Relaxed structures: MgHfSb

In MgHfSb, a fraction x of the Sb atoms was replaced by As. Every composition used one cell of 12 atoms with 4 of these sites, and the atoms and the lattice relaxed.

MgHfSb (Fmmm), relaxed in r2SCAN (our DFT code):
{"group": "Fmmm", "cell": {"a": 6.105, "b": 6.122, "c": 14.752}, "sites": [["Hf", "8e", 0.25, 0.25, 0], ["Mg", "8i", 0, 0, 0.1597], ["Sb", "8i", 0, 0, 0.3562]]}

MgHfSb (Fmmm), relaxed in PBEsol (our DFT code):
{"group": "Fmmm", "cell": {"a": 6.047, "b": 6.073, "c": 14.676}, "sites": [["Hf", "8e", 0.25, 0.25, 0], ["Mg", "8i", 0, 0, 0.3403], ["Sb", "8i", 0, 0, 0.1439]]}

MgHfSb (Fmmm), relaxed in MS-PBEl (VASP):
{"group": "Fmmm", "cell": {"a": 6.086, "b": 6.111, "c": 14.787}, "sites": [["Hf", "8e", 0.25, 0.25, 0], ["Mg", "8i", 0, 0, 0.1601], ["Sb", "8i", 0, 0, 0.3568]]}

MgHfSb (Fmmm), relaxed in HSE06 (our DFT code):
{"group": "Fmmm", "cell": {"a": 6.124, "b": 6.137, "c": 14.695}, "sites": [["Hf", "8e", 0.25, 0.25, 0], ["Mg", "8i", 0, 0, 0.16], ["Sb", "8i", 0, 0, 0.3565]]}

Mg4Hf4Sb3As (Amm2), relaxed in PBEsol (our DFT code):
{"group": "Amm2", "cell": {"a": 5.987, "b": 6.014, "c": 14.536}, "sites": [["As", "2b", 0.5, 0, 0.8645], ["Hf", "8f", 0.2522, 0.249, 0.9978], ["Mg", "2a", 0, 0, 0.1572], ["Mg", "2a", 0, 0, 0.8385], ["Mg", "2b", 0.5, 0, 0.3388], ["Mg", "2b", 0.5, 0, 0.6709], ["Sb", "2a", 0, 0, 0.3525], ["Sb", "2a", 0, 0, 0.6428], ["Sb", "2b", 0.5, 0, 0.1437]]}

Mg4Hf4Sb3As (Amm2), relaxed in HSE06 (our DFT code):
{"group": "Amm2", "cell": {"a": 6.065, "b": 6.077, "c": 14.543}, "sites": [["As", "2b", 0.5, 0, 0.8648], ["Hf", "8f", 0.252, 0.2491, 0.9978], ["Mg", "2a", 0, 0, 0.1574], ["Mg", "2a", 0, 0, 0.8383], ["Mg", "2b", 0.5, 0, 0.3386], ["Mg", "2b", 0.5, 0, 0.6711], ["Sb", "2a", 0, 0, 0.3529], ["Sb", "2a", 0, 0, 0.6425], ["Sb", "2b", 0.5, 0, 0.1433]]}

Mg2Hf2SbAs (Cmcm), relaxed in PBEsol (our DFT code):
{"group": "Cmcm", "cell": {"a": 5.947, "b": 14.378, "c": 5.93}, "sites": [["As", "4c", 0, 0.115, 0.25], ["Hf", "8d", 0.25, 0.25, 0], ["Mg", "4c", 0, 0.0782, 0.75], ["Mg", "4c", 0, 0.4087, 0.75], ["Sb", "4c", 0, 0.3972, 0.25]]}

Mg2Hf2SbAs (Cmcm), relaxed in MS-PBEl (VASP):
{"group": "Cmcm", "cell": {"a": 5.979, "b": 14.483, "c": 5.968}, "sites": [["As", "4c", 0, 0.1151, 0.25], ["Hf", "8d", 0.25, 0.25, 0], ["Mg", "4c", 0, 0.078, 0.75], ["Mg", "4c", 0, 0.409, 0.75], ["Sb", "4c", 0, 0.3964, 0.25]]}

Mg2Hf2SbAs (Cmcm), relaxed in HSE06 (our DFT code):
{"group": "Cmcm", "cell": {"a": 6.009, "b": 14.374, "c": 6.013}, "sites": [["As", "4c", 0, 0.1152, 0.25], ["Hf", "8d", 0.25, 0.25, 0], ["Mg", "4c", 0, 0.078, 0.75], ["Mg", "4c", 0, 0.4089, 0.75], ["Sb", "4c", 0, 0.3968, 0.25]]}

Mg4Hf4SbAs3 (Amm2), relaxed in PBEsol (our DFT code):
{"group": "Amm2", "cell": {"a": 5.863, "b": 5.891, "c": 14.193}, "sites": [["As", "2a", 0, 0, 0.3612], ["As", "2b", 0.5, 0, 0.1355], ["As", "2b", 0.5, 0, 0.8602], ["Hf", "8f", 0.2523, 0.249, 0.9978], ["Mg", "2a", 0, 0, 0.1697], ["Mg", "2a", 0, 0, 0.8395], ["Mg", "2b", 0.5, 0, 0.3275], ["Mg", "2b", 0.5, 0, 0.6694], ["Sb", "2a", 0, 0, 0.6459]]}

Mg4Hf4SbAs3 (Amm2), relaxed in HSE06 (our DFT code):
{"group": "Amm2", "cell": {"a": 5.948, "b": 5.952, "c": 14.182}, "sites": [["As", "2a", 0, 0, 0.3614], ["As", "2b", 0.5, 0, 0.1353], ["As", "2b", 0.5, 0, 0.8604], ["Hf", "8f", 0.2522, 0.249, 0.9978], ["Mg", "2a", 0, 0, 0.17], ["Mg", "2a", 0, 0, 0.8393], ["Mg", "2b", 0.5, 0, 0.3272], ["Mg", "2b", 0.5, 0, 0.6696], ["Sb", "2a", 0, 0, 0.6456]]}

MgHfAs (Fmmm), relaxed in r2SCAN (our DFT code):
{"group": "Fmmm", "cell": {"a": 5.847, "b": 5.863, "c": 14.032}, "sites": [["As", "8i", 0, 0, 0.1397], ["Hf", "8e", 0.25, 0.25, 0], ["Mg", "8i", 0, 0, 0.3296]]}

MgHfAs (Fmmm), relaxed in PBEsol (our DFT code):
{"group": "Fmmm", "cell": {"a": 5.797, "b": 5.823, "c": 13.999}, "sites": [["As", "8i", 0, 0, 0.3608], ["Hf", "8e", 0.25, 0.25, 0], ["Mg", "8i", 0, 0, 0.1704]]}

MgHfAs (Fmmm), relaxed in MS-PBEl (VASP):
{"group": "Fmmm", "cell": {"a": 5.827, "b": 5.851, "c": 14.106}, "sites": [["As", "8i", 0, 0, 0.361], ["Hf", "8e", 0.25, 0.25, 0], ["Mg", "8i", 0, 0, 0.1705]]}

MgHfAs (Fmmm), relaxed in HSE06 (our DFT code):
{"group": "Fmmm", "cell": {"a": 5.879, "b": 5.89, "c": 13.976}, "sites": [["As", "8i", 0, 0, 0.139], ["Hf", "8e", 0.25, 0.25, 0], ["Mg", "8i", 0, 0, 0.3294]]}
